Relaxed structures from a DFT study of As on Ga's site at the Ga core of the Frank partial of vacancy type in GaAs (F-43m)

They can include metastable forms and reference structures, such as a clean host or a free molecule. Learned potentials proposed many of the starting structures, and made any amorphous part.

The defect in the dipole's cell (As309Ga307, charge -2), relaxed in r2SCAN:
616
Lattice="21.3215 -21.2769 -1.8854 20.0624 21.2769 1.9412 0 0 16.0337" pbc="T T T"
As 23.987 -11.849 0.045
Ga 26.309 -10.986 0.023
As 26.326 -8.521 0.021
Ga 21.705 -7.741 0.046
Ga 28.568 -7.46 -0.006
Ga 7.864 -6.643 0.045
As 21.713 -5.298 0.043
As 28.591 -5.025 -0.011
Ga 24.014 -4.504 0.031
As 7.912 -4.171 0.032
Ga 30.766 -3.736 0.018
Ga 10.274 -3.617 -0.034
Ga 3.358 -2.955 0.032
As 24.15 -2.078 0.025
Ga 26.505 -1.268 -0.035
Ga 19.546 -1.178 0.049
As 3.505 -0.468 0.044
As 19.116 -18.338 0.099
Ga 21.5 -17.57 0.097
As 21.594 -15.106 0.074
Ga 23.952 -14.314 0.059
Ga 16.955 -14.093 0.081
As 17.006 -11.628 0.071
Ga 19.351 -10.94 0.063
Ga 12.428 -10.406 0.081
As 19.381 -8.491 0.058
As 12.441 -7.95 0.089
As 33.095 -7.486 0.053
Ga 14.81 -7.39 0.057
Ga 35.284 -6.265 0.058
As 14.84 -4.958 0.055
Ga 17.186 -4.328 0.058
As 35.313 -3.736 0.064
Ga 37.658 -2.852 0.066
As 17.229 -1.909 0.076
Ga 12.691 -0.592 0.085
As 37.739 -0.354 0.058
As 12.595 1.74 0.858
Ga 9.477 7.587 1.783
As 7.364 6.198 1.935
As 14.097 7.656 1.921
As 9.537 10.042 1.87
As 16.314 11.024 1.95
Ga 11.704 11.321 1.927
Ga 27.465 -14.267 2.03
As 27.481 -11.764 2.033
Ga 29.69 -10.583 2.001
As 22.843 -8.58 2.046
As 29.759 -8.121 2.012
Ga 25.153 -7.745 2.027
Ga 31.91 -6.775 2.045
As 25.153 -5.305 2.028
Ga 20.602 -4.454 2.047
Ga 27.416 -4.363 2.031
As 4.508 -3.836 2.034
Ga 6.894 -3.163 2.033
As 20.666 -2.018 2.04
Ga 22.98 -1.264 2.009
As 7.174 -0.648 2.021
Ga 4.817 0.325 2.021
As 23.001 1.168 2.031
Ga 25.333 1.906 2.025
Ga 18.524 2.09 2.046
As 4.972 2.827 2.01
Ga 7.377 3.621 2.015
Ga 34.562 4.043 2.038
As 25.316 4.326 2.016
As 18.539 4.521 2.035
Ga 27.663 4.897 2.016
Ga 20.832 5.296 2.016
As 34.664 6.529 2.02
As 27.729 7.339 2.007
As 20.85 7.737 1.989
Ga 30.102 7.862 2.02
Ga 23.167 8.469 1.993
Ga 16.343 8.583 1.96
As 30.122 10.32 2.005
As 23.191 10.915 1.982
Ga 25.531 11.594 1.99
Ga 18.618 11.864 1.964
As 25.563 14.045 1.98
As 18.644 14.32 1.958
Ga 20.982 15.103 1.968
As 21.053 17.564 1.962
As 22.686 -18.401 2.106
Ga 17.942 -17.491 2.103
As 25.125 -15.135 2.065
As 18.068 -15.011 2.085
Ga 20.427 -14.272 2.078
As 20.483 -11.81 2.065
As 13.543 -11.341 2.074
Ga 22.819 -11.034 2.051
Ga 15.895 -10.719 2.074
As 15.917 -8.268 2.072
As 8.955 -7.571 2.057
Ga 18.264 -7.623 2.062
Ga 11.303 -6.968 2.064
As 18.286 -5.187 2.062
As 11.316 -4.483 2.067
As 31.938 -4.276 2.074
Ga 13.724 -4.115 2.06
Ga 34.09 -2.951 2.072
As 27.527 -1.949 2.143
As 13.686 -1.719 2.063
Ga 16.061 -1.075 2.062
As 34.128 -0.316 2.067
Ga 38.968 0.456 2.06
Ga 31.973 1.025 2.104
As 16.252 1.316 2.081
As 32.183 3.51 2.054
Ga 13.997 5.264 2.121
As 11.571 4.753 2.532
As 12.741 1.502 3.376
As 10.852 6.891 3.658
Ga 29.473 -1.692 3.771
Ga 12.908 8.273 3.911
As 12.907 10.7 3.937
Ga 26.281 -11.018 4.04
As 26.289 -8.563 4.036
As 12.44 -7.944 4.045
Ga 28.527 -7.559 4.024
As 21.7 -5.316 4.05
As 28.527 -5.173 4.028
Ga 24.003 -4.536 4.038
Ga 30.565 -3.81 4.047
Ga 3.359 -2.958 4.031
As 17.212 -1.908 4.045
Ga 19.523 -1.169 4.023
As 3.51 -0.473 4.002
Ga 1.173 0.401 4
As 30.544 0.474 4.029
Ga 21.864 2.01 4.029
Ga 15.039 2.113 4.017
As 8.555 2.621 4.042
As 35.629 3.042 4.046
Ga 3.753 3.664 3.996
As 28.733 4.082 4.05
As 21.917 4.447 4.025
Ga 24.232 5.173 4.028
Ga 17.435 5.344 4.038
As 31.205 6.931 4.031
Ga 33.57 7.472 4.028
As 24.276 7.609 3.996
As 17.443 7.777 3.984
Ga 26.617 8.257 3.989
Ga 19.741 8.582 3.994
As 26.643 10.696 3.989
As 19.753 11.031 3.975
Ga 29.014 11.244 4.006
Ga 15.141 11.769 3.956
Ga 22.08 11.792 3.983
As 15.162 14.245 3.95
As 22.124 14.25 3.975
Ga 24.476 14.965 3.985
Ga 17.476 15.127 3.962
As 17.522 17.597 3.959
Ga 19.883 18.399 3.964
As 19.985 20.878 3.954
As 19.114 -18.344 4.111
Ga 21.498 -17.579 4.111
As 21.586 -15.115 4.086
Ga 23.941 -14.33 4.073
Ga 16.937 -14.114 4.085
As 23.967 -11.867 4.059
As 16.996 -11.648 4.075
Ga 19.343 -10.953 4.07
Ga 12.43 -10.4 4.063
As 19.373 -8.505 4.064
Ga 21.697 -7.755 4.052
As 33.084 -7.463 4.052
Ga 14.804 -7.375 4.081
Ga 7.856 -6.638 4.06
Ga 35.287 -6.267 4.065
As 14.825 -4.937 4.087
Ga 17.176 -4.328 4.065
As 7.896 -4.163 4.062
As 35.312 -3.742 4.072
Ga 37.658 -2.854 4.077
As 23.975 -2.109 4.07
Ga 26.244 -1.301 4.083
Ga 12.691 -0.783 4.122
As 37.74 -0.357 4.068
Ga 8.244 0.119 4.145
Ga 35.389 0.503 4.059
As 26.375 1.1 4.062
As 19.556 1.262 4.075
As 15.171 4.506 4.082
Ga 31.119 4.47 4.066
Ga 10.263 -3.642 4.172
Ga 11.03 3.098 4.244
As 10.341 -1.221 4.81
Ga 28.604 1.777 4.799
Ga 9.56 7.351 5.78
As 9.599 9.898 5.82
As 7.352 6.161 5.896
As 14.001 7.522 5.945
Ga 11.695 11.322 5.93
Ga 27.498 -14.295 6.044
As 27.495 -11.792 6.031
Ga 29.726 -10.651 5.953
As 29.785 -8.182 5.996
Ga 25.153 -7.742 6.042
Ga 31.897 -6.751 6.042
As 25.157 -5.297 6.039
Ga 27.426 -4.353 6.028
As 4.474 -3.851 6.043
As 27.732 -1.934 6.015
Ga 22.849 -1.26 6.038
Ga 4.67 0.346 6.03
As 22.922 1.169 6.04
Ga 25.214 1.903 6.034
As 4.956 2.829 5.998
As 32.147 3.377 6.045
Ga 7.378 3.613 6.014
Ga 34.515 4.002 6.046
As 25.331 4.334 6.025
Ga 27.668 5.032 6.028
Ga 20.814 5.287 6.031
As 34.644 6.496 6.032
As 27.71 7.436 6.016
As 20.862 7.73 5.994
Ga 30.103 7.869 6.029
Ga 16.257 8.513 5.981
Ga 23.175 8.472 5.998
As 30.127 10.326 6.014
As 23.192 10.916 5.988
As 16.291 10.976 5.966
Ga 25.536 11.575 5.999
Ga 18.599 11.839 5.978
As 25.563 14.032 5.992
As 18.636 14.303 5.969
Ga 20.975 15.093 5.976
As 21.053 17.557 5.968
As 22.699 -18.402 6.117
Ga 17.931 -17.495 6.109
As 25.142 -15.14 6.073
As 18.058 -15.014 6.093
Ga 20.418 -14.275 6.086
As 20.477 -11.812 6.075
As 13.528 -11.33 6.08
Ga 22.813 -11.034 6.062
Ga 15.888 -10.74 6.078
As 22.841 -8.579 6.056
As 15.912 -8.294 6.073
As 8.967 -7.575 6.061
Ga 18.255 -7.635 6.068
Ga 11.351 -7.095 6.076
As 18.27 -5.201 6.067
As 11.401 -4.666 6.08
Ga 20.584 -4.465 6.051
As 31.886 -4.243 6.057
Ga 13.735 -4.012 6.093
Ga 6.837 -3.164 6.064
Ga 34.076 -2.959 6.067
As 20.56 -2.03 6.053
As 13.832 -1.566 6.128
Ga 16.176 -1.033 6.065
As 6.924 -0.632 6.083
As 34.134 -0.348 6.061
Ga 38.975 0.449 6.072
Ga 31.906 0.818 6.06
As 16.051 1.369 6.123
Ga 18.387 2.107 6.066
As 18.51 4.533 6.061
Ga 13.904 5.074 6.073
As 12.107 3.437 6.381
As 10.374 -1.185 7.337
Ga 28.59 1.779 7.28
As 10.705 6.876 7.838
Ga 12.835 8.212 7.938
As 12.876 10.673 7.945
Ga 26.293 -11.023 8.039
As 26.296 -8.571 8.04
Ga 28.549 -7.601 8.014
As 28.532 -5.205 8.015
Ga 23.99 -4.536 8.035
As 7.913 -4.17 8.049
Ga 10.274 -3.616 7.982
Ga 3.361 -2.955 8.049
As 23.991 -2.108 7.998
Ga 26.276 -1.309 7.969
Ga 8.333 0.216 7.96
Ga 1.173 0.401 8.039
As 26.365 1.096 8.01
As 19.555 1.26 8.043
Ga 21.859 2.017 8.047
As 8.587 2.831 8.042
Ga 3.773 3.662 8.005
As 28.722 4.085 8.017
Ga 31.114 4.433 8.038
As 21.919 4.452 8.034
Ga 24.227 5.187 8.012
As 31.202 6.906 8.028
Ga 33.559 7.476 8.03
As 24.269 7.618 8.012
As 17.455 7.774 7.98
Ga 26.613 8.255 8.038
Ga 19.75 8.576 7.991
As 26.639 10.693 8.015
As 19.757 11.025 7.982
Ga 29.007 11.244 8.012
Ga 15.117 11.757 7.961
Ga 22.081 11.785 7.992
As 15.15 14.24 7.961
As 22.118 14.241 7.983
Ga 24.464 14.954 7.99
Ga 17.469 15.124 7.97
As 17.52 17.596 7.969
Ga 19.888 18.401 7.972
As 20.01 20.88 7.963
As 19.113 -18.343 8.111
Ga 21.496 -17.576 8.111
As 21.587 -15.113 8.088
Ga 23.943 -14.328 8.074
Ga 16.937 -14.111 8.097
As 23.973 -11.867 8.062
As 16.994 -11.645 8.086
Ga 19.341 -10.953 8.079
Ga 12.424 -10.41 8.094
As 19.369 -8.505 8.073
As 12.437 -7.954 8.104
Ga 21.693 -7.756 8.06
Ga 14.804 -7.395 8.071
As 33.057 -7.421 8.069
Ga 7.864 -6.642 8.062
Ga 35.274 -6.258 8.074
As 21.69 -5.316 8.054
As 14.831 -4.964 8.071
Ga 17.175 -4.333 8.073
Ga 30.555 -3.825 8.065
As 35.286 -3.737 8.082
Ga 37.642 -2.855 8.081
As 17.182 -1.913 8.091
Ga 29.452 -1.698 8.143
Ga 19.48 -1.17 8.063
Ga 12.693 -0.592 8.104
As 3.507 -0.469 8.06
As 37.719 -0.357 8.073
As 30.519 0.471 8.073
Ga 35.357 0.499 8.076
As 35.615 3.033 8.051
As 15.118 4.514 8.114
Ga 17.395 5.343 8.074
Ga 14.956 2.112 8.227
Ga 10.732 4.371 8.153
As 12.598 1.74 8.88
Ga 9.479 7.584 9.802
As 27.59 -1.966 9.898
As 14.102 7.649 9.935
As 9.539 10.04 9.89
Ga 11.686 11.365 9.937
Ga 27.464 -14.272 10.049
Ga 29.694 -10.6 10.028
As 29.77 -8.144 10.041
Ga 25.149 -7.755 10.047
As 25.14 -5.314 10.035
Ga 27.402 -4.378 10
As 20.599 -2.02 10.04
Ga 22.886 -1.249 9.996
As 7.176 -0.648 10.038
Ga 4.819 0.324 10.038
As 22.986 1.178 10.044
Ga 25.316 1.938 10.032
As 4.973 2.826 10.027
Ga 7.378 3.62 10.031
As 25.3 4.35 10.029
Ga 27.653 4.895 10.05
Ga 20.832 5.296 10.042
As 7.364 6.195 9.952
As 34.644 6.5 10.035
As 27.726 7.338 10.027
As 20.85 7.737 10.01
Ga 30.099 7.858 10.024
Ga 23.166 8.471 10.017
Ga 16.346 8.58 9.977
As 30.119 10.316 10.015
As 23.192 10.917 10.002
As 16.317 11.021 9.967
Ga 25.531 11.594 10.009
Ga 18.621 11.861 9.982
As 25.564 14.045 9.997
As 18.648 14.317 9.975
Ga 20.985 15.1 9.985
As 21.058 17.561 9.979
As 22.685 -18.403 10.121
Ga 17.941 -17.492 10.114
As 25.123 -15.139 10.081
As 18.067 -15.011 10.1
Ga 20.426 -14.274 10.094
As 20.48 -11.812 10.082
As 27.479 -11.773 10.051
As 13.544 -11.338 10.088
Ga 22.816 -11.038 10.069
Ga 15.895 -10.718 10.089
As 22.838 -8.585 10.061
As 15.914 -8.268 10.087
As 8.955 -7.572 10.073
Ga 18.261 -7.625 10.077
Ga 11.303 -6.968 10.08
Ga 31.881 -6.715 10.083
As 18.277 -5.19 10.077
As 11.316 -4.483 10.084
Ga 20.591 -4.457 10.059
As 31.842 -4.2 10.121
Ga 13.724 -4.115 10.079
As 4.51 -3.836 10.051
Ga 6.896 -3.164 10.051
Ga 34.042 -2.943 10.078
As 13.683 -1.719 10.088
Ga 16.058 -1.077 10.097
As 34.08 -0.32 10.077
Ga 38.965 0.452 10.07
Ga 31.841 0.912 10.114
As 16.253 1.313 10.106
Ga 18.524 2.089 10.075
As 32.143 3.423 10.063
Ga 34.523 4.006 10.054
As 18.541 4.52 10.058
Ga 13.999 5.258 10.137
As 11.571 4.752 10.547
As 12.742 1.501 11.397
As 10.853 6.89 11.677
Ga 26.241 -1.258 11.85
Ga 12.905 8.278 11.913
As 12.903 10.706 11.931
Ga 28.529 -7.523 12.026
As 33.094 -7.485 12.042
As 28.538 -5.132 12.015
Ga 24.002 -4.523 12.035
Ga 3.359 -2.958 12.047
As 23.979 -2.094 11.974
As 3.51 -0.473 12.017
Ga 1.172 0.4 12.014
As 26.419 1.123 12.031
Ga 15.04 2.111 12.04
Ga 3.752 3.661 12.012
As 31.206 6.944 12.033
Ga 33.573 7.477 12.038
As 24.278 7.606 12.02
As 17.444 7.776 12.003
Ga 26.619 8.256 12.01
Ga 19.742 8.581 12.015
As 26.643 10.695 12.007
As 19.755 11.03 11.994
Ga 29.014 11.243 12.019
Ga 15.14 11.771 11.968
Ga 22.081 11.791 12.003
As 15.16 14.246 11.96
As 22.126 14.249 11.993
Ga 24.477 14.965 12.002
Ga 17.474 15.126 11.974
As 17.521 17.595 11.966
Ga 19.883 18.399 11.975
As 19.984 20.877 11.966
As 19.115 -18.341 12.124
Ga 21.498 -17.578 12.126
As 21.587 -15.114 12.102
Ga 23.943 -14.328 12.089
Ga 16.962 -14.088 12.102
As 23.969 -11.865 12.076
As 17.009 -11.628 12.091
Ga 26.284 -11.011 12.055
Ga 19.353 -10.941 12.086
Ga 12.434 -10.395 12.078
As 26.295 -8.555 12.055
As 19.378 -8.494 12.08
As 12.443 -7.939 12.061
Ga 21.701 -7.748 12.066
Ga 14.808 -7.371 12.098
Ga 7.857 -6.639 12.077
Ga 35.286 -6.267 12.074
As 21.701 -5.308 12.06
As 14.83 -4.933 12.105
Ga 17.181 -4.325 12.086
As 7.897 -4.165 12.08
As 35.312 -3.741 12.059
Ga 37.656 -2.854 12.079
As 17.226 -1.906 12.077
Ga 19.542 -1.17 12.066
Ga 12.694 -0.784 12.146
As 37.739 -0.357 12.072
Ga 35.385 0.499 12.068
As 19.568 1.261 12.103
Ga 21.879 2.004 12.062
As 8.554 2.621 12.06
As 35.63 3.042 12.058
As 28.745 4.069 12.071
As 21.922 4.442 12.051
As 15.172 4.503 12.1
Ga 31.124 4.487 12.051
Ga 24.235 5.169 12.059
Ga 17.436 5.343 12.059
Ga 30.557 -3.711 12.168
Ga 10.264 -3.642 12.19
Ga 8.245 0.119 12.163
As 30.578 0.41 12.172
Ga 11.028 3.098 12.26
As 10.342 -1.222 12.83
Ga 28.658 1.755 12.828
Ga 29.772 -1.686 13.207
As 27.357 -2.018 13.812
Ga 9.561 7.351 13.803
As 9.598 9.896 13.85
As 7.352 6.162 13.916
Ga 11.7 11.309 13.928
As 27.495 -11.781 14.049
Ga 29.716 -10.625 13.975
As 29.772 -8.153 14.016
Ga 27.36 -4.413 13.999
Ga 4.668 0.346 14.048
Ga 32.057 1.016 14.03
Ga 25.278 1.87 14.048
As 4.955 2.829 14.016
As 32.204 3.516 14.048
Ga 7.378 3.614 14.033
As 25.356 4.312 14.043
Ga 27.688 5.025 14.048
As 34.673 6.54 14.047
As 27.716 7.431 14.034
As 13.998 7.526 13.951
As 20.863 7.727 14.014
Ga 30.107 7.877 14.038
Ga 16.255 8.515 13.995
Ga 23.178 8.467 14.021
As 30.13 10.333 14.028
As 23.193 10.912 14.009
As 16.289 10.978 13.979
Ga 25.536 11.575 14.016
Ga 18.597 11.842 13.993
As 25.563 14.032 14.009
As 18.634 14.305 13.984
Ga 20.974 15.095 13.992
As 21.052 17.558 13.982
As 22.698 -18.4 14.134
Ga 17.941 -17.489 14.126
As 25.143 -15.136 14.091
As 18.067 -15.007 14.11
Ga 20.424 -14.273 14.104
Ga 27.498 -14.288 14.063
As 20.478 -11.812 14.092
As 13.54 -11.308 14.097
Ga 22.811 -11.039 14.08
Ga 15.901 -10.723 14.096
As 22.829 -8.589 14.072
As 15.923 -8.279 14.091
Ga 25.134 -7.762 14.058
As 8.969 -7.577 14.08
Ga 18.268 -7.622 14.087
Ga 11.354 -7.094 14.093
Ga 31.939 -6.841 14.06
As 25.11 -5.33 14.052
As 18.287 -5.189 14.086
As 11.404 -4.665 14.098
Ga 20.604 -4.455 14.071
As 32.001 -4.387 14.06
Ga 13.739 -4.01 14.112
As 4.472 -3.851 14.06
Ga 6.836 -3.165 14.081
Ga 34.101 -2.992 14.072
As 20.656 -2.022 14.072
Ga 22.983 -1.273 14.059
Ga 16.19 -1.034 14.095
As 6.923 -0.632 14.099
As 34.171 -0.343 14.071
Ga 38.976 0.452 14.082
As 22.974 1.159 14.06
As 16.056 1.369 14.144
Ga 18.394 2.104 14.089
Ga 34.571 4.06 14.058
As 18.513 4.531 14.082
Ga 13.901 5.079 14.085
Ga 20.818 5.283 14.055
As 13.841 -1.565 14.152
As 12.106 3.44 14.396
Ga 28.703 1.77 15.316
As 10.373 -1.186 15.356
As 29.805 -1.544 15.682
As 10.707 6.874 15.857
Ga 12.838 8.208 15.949
Ga 8.332 0.216 15.978
As 26.462 1.122 16.048
Ga 3.772 3.664 16.022
As 28.767 4.092 16.032
Ga 24.243 5.165 16.029
As 31.218 6.956 16.048
Ga 33.58 7.503 16.048
As 24.277 7.602 16.029
As 17.452 7.777 15.995
Ga 19.747 8.579 16.006
As 12.879 10.665 15.95
As 26.64 10.692 16.031
As 19.754 11.028 15.998
Ga 29.01 11.242 16.031
Ga 15.115 11.757 15.975
Ga 22.079 11.787 16.008
As 15.151 14.241 15.972
As 22.115 14.243 15.999
Ga 24.463 14.954 16.006
Ga 17.469 15.127 15.984
As 17.519 17.6 15.977
Ga 19.886 18.402 15.985
As 20.01 20.881 15.976
Ga 1.17 0.403 16.055
Ga 35.384 0.506 16.081
As 30.784 0.596 16.068
As 19.575 1.254 16.058
Ga 21.884 2.002 16.06
As 8.586 2.83 16.06
As 35.629 3.049 16.066
As 21.93 4.44 16.051
As 15.113 4.521 16.128
Ga 31.147 4.5 16.057
Ga 17.391 5.347 16.089
Ga 26.617 8.254 16.051
Ga 14.953 2.118 16.24
Ga 10.731 4.37 16.172
